Relaxed crystal structures

Sm4N2Se3 (C2/m), relaxed in r2SCAN:
{"group": "C2/m", "cell": {"a": 13.616, "b": 4.025, "c": 10.537, "beta": 130.04}, "sites": [["Sm", "4i", 0.2465, 0, 0.361], ["Sm", "4i", 0.4421, 0, 0.1499], ["N", "4i", 0.3506, 0, 0.6385], ["Se", "2a", 0, 0, 0], ["Se", "4i", 0.1631, 0, 0.7701]]}

La4N2Te3 (C2/m), relaxed in r2SCAN:
{"group": "C2/m", "cell": {"a": 14.49, "b": 4.331, "c": 12.559, "beta": 138.02}, "sites": [["La", "4i", 0.2877, 0, 0.4146], ["La", "4i", 0.4474, 0, 0.1383], ["N", "4i", 0.3293, 0, 0.6353], ["Te", "2a", 0, 0, 0], ["Te", "4i", 0.1072, 0, 0.7228]]}

Y4N2Te3 (C2/m), relaxed in r2SCAN:
{"group": "C2/m", "cell": {"a": 14.026, "b": 4.1, "c": 10.993, "beta": 131.34}, "sites": [["Y", "4i", 0.2446, 0, 0.3723], ["Y", "4i", 0.4524, 0, 0.1636], ["N", "4i", 0.3465, 0, 0.6341], ["Te", "2a", 0, 0, 0], ["Te", "4i", 0.1604, 0, 0.7605]]}

LaTh3N5 (R3m), relaxed in r2SCAN:
{"group": "R3m", "cell": {"a": 3.856, "c": 36.63}, "sites": [["Th", "3a", 0, 0, 0], ["Th", "3a", 0, 0, 0.4173], ["Th", "3a", 0, 0, 0.2501], ["La", "3a", 0, 0, 0.835], ["N", "3a", 0, 0, 0.7184], ["N", "3a", 0, 0, 0.118], ["N", "3a", 0, 0, 0.533], ["N", "3a", 0, 0, 0.9331], ["N", "3a", 0, 0, 0.3178]]}

AcTh3N5 (R3m), relaxed in r2SCAN:
{"group": "R3m", "cell": {"a": 3.915, "c": 37.27}, "sites": [["Ac", "3a", 0, 0, 0], ["Th", "3a", 0, 0, 0.4215], ["Th", "3a", 0, 0, 0.2499], ["Th", "3a", 0, 0, 0.8359], ["N", "3a", 0, 0, 0.7298], ["N", "3a", 0, 0, 0.1273], ["N", "3a", 0, 0, 0.5244], ["N", "3a", 0, 0, 0.9225], ["N", "3a", 0, 0, 0.3116]]}

LaTh3N5 (P3m1), relaxed in r2SCAN:
{"group": "P3m1", "cell": {"a": 3.88, "c": 12.514}, "sites": [["Th", "1a", 0, 0, 0], ["Th", "1c", "2/3", "1/3", 0.2446], ["Th", "1c", "2/3", "1/3", 0.7578], ["La", "1a", 0, 0, 0.5196], ["N", "1b", "1/3", "2/3", 0.1405], ["N", "1a", 0, 0, 0.3281], ["N", "1b", "1/3", "2/3", 0.5998], ["N", "1a", 0, 0, 0.7987], ["N", "1c", "2/3", "1/3", 0.9488]]}

YTh3N5 (P3m1), relaxed in r2SCAN:
{"group": "P3m1", "cell": {"a": 3.852, "c": 12.24}, "sites": [["Th", "1a", 0, 0, 0], ["Th", "1c", "2/3", "1/3", 0.2519], ["Th", "1c", "2/3", "1/3", 0.7505], ["Y", "1a", 0, 0, 0.5192], ["N", "1b", "1/3", "2/3", 0.1449], ["N", "1a", 0, 0, 0.3377], ["N", "1b", "1/3", "2/3", 0.5881], ["N", "1a", 0, 0, 0.7931], ["N", "1c", "2/3", "1/3", 0.9469]]}

AcTh3N5 (P3m1), relaxed in r2SCAN:
{"group": "P3m1", "cell": {"a": 3.897, "c": 12.706}, "sites": [["Th", "1a", 0, 0, 0], ["Th", "1c", "2/3", "1/3", 0.2397], ["Th", "1c", "2/3", "1/3", 0.7625], ["Ac", "1a", 0, 0, 0.5188], ["N", "1b", "1/3", "2/3", 0.1363], ["N", "1a", 0, 0, 0.3204], ["N", "1b", "1/3", "2/3", 0.6062], ["N", "1a", 0, 0, 0.8016], ["N", "1c", "2/3", "1/3", 0.9493]]}

LaTh3N5 (Cm), relaxed in r2SCAN:
{"group": "Cm", "cell": {"a": 12.447, "b": 3.688, "c": 9.233, "beta": 125.57}, "sites": [["Th", "2a", 0.26, 0, 0.345], ["Th", "2a", 0.7897, 0, 0.7131], ["Th", "2a", 0.4409, 0, 0.149], ["La", "2a", 0.6112, 0, 0.905], ["N", "2a", 0.3802, 0, 0.6606], ["N", "2a", 0.6664, 0, 0.3938], ["N", "2a", 0.0196, 0, 0.0418], ["N", "2a", 0.2357, 0, 0.8557], ["N", "2a", 0.8287, 0, 0.2128]]}
